Relaxed point defects in Pd7Sn4 (P3121)

Each is one defect in a periodic cell, named by the atoms that it adds and removes. Nearby atoms may have rearranged, and its site needn't be the most stable one. Unless it was free, the lattice is the bulk crystal's, which may come from another functional.

One Sn vacancy (Pd42Sn23), relaxed in r2SCAN:
65
Lattice="4.4114 7.6408 0 4.4114 -7.6408 0 0 0 -17.0338" pbc="T T T"
Pd 6.572 -3.889 -17.018
Pd 2.188 -3.762 -16.985
Pd 4.4 0.038 -17.029
Sn 6.614 -1.214 -15.738
Pd 4.346 -2.581 -15.556
Sn 2.219 -0.994 -15.615
Pd 6.635 1.435 -15.616
Sn 4.152 2.422 -15.594
Sn 4.696 -5.212 -15.533
Pd 4.475 5.076 -15.506
Pd 6.623 -3.642 -14.183
Pd 0.03 -0.017 -14.208
Pd 4.414 -0.022 -14.201
Pd 2.223 -3.715 -14.011
Sn 6.628 1.136 -12.875
Pd 4.581 -5.102 -12.781
Pd 4.265 2.544 -12.812
Sn 4.42 -2.413 -12.726
Sn 2.221 0.826 -12.704
Sn 4.432 5.23 -12.728
Pd 6.622 -3.613 -11.392
Pd 2.23 -1.492 -11.387
Pd 4.691 0.023 -11.362
Pd 8.573 0.016 -11.368
Pd 6.623 3.353 -11.255
Sn 4.389 -5.218 -9.927
Pd 4.301 -2.556 -9.895
Sn 6.63 -1.214 -9.922
Pd 2.222 0.922 -9.943
Sn 4.465 2.419 -9.906
Pd 4.55 5.08 -9.944
Pd 2.236 3.667 -8.602
Pd 4.546 0.028 -8.521
Pd 8.72 0.028 -8.531
Pd 6.632 3.638 -8.472
Sn 4.138 -2.422 -7.154
Sn 2.233 0.892 -7.192
Sn 4.733 5.218 -7.24
Pd 4.511 -5.094 -7.109
Pd 6.645 -1.456 -7.149
Sn 6.617 1.215 -6.976
Pd 4.326 2.573 -7.017
Pd 6.592 -3.817 -5.67
Pd 2.174 -3.722 -5.652
Pd 4.4 -0.09 -5.694
Pd 4.475 7.491 -5.704
Pd 2.232 1.266 -4.368
Sn 4.356 -5.108 -4.338
Sn 6.862 -1.434 -4.345
Sn 4.384 2.841 -4.254
Pd 4.422 -2.488 -4.17
Sn 2.007 -1.383 -4.22
Pd 6.496 1.21 -4.131
Pd 4.406 -7.626 -2.856
Pd 6.604 -3.829 -2.821
Pd 4.275 0.051 -2.846
Pd 6.602 3.829 -2.818
Pd 6.493 -1.185 -1.585
Sn 2.01 1.401 -1.491
Sn 4.387 -2.805 -1.362
Pd 2.232 -1.244 -1.391
Sn 6.864 1.458 -1.358
Pd 4.421 2.519 -1.409
Sn 4.351 5.142 -1.305
Pd 4.472 -7.496 -0.01
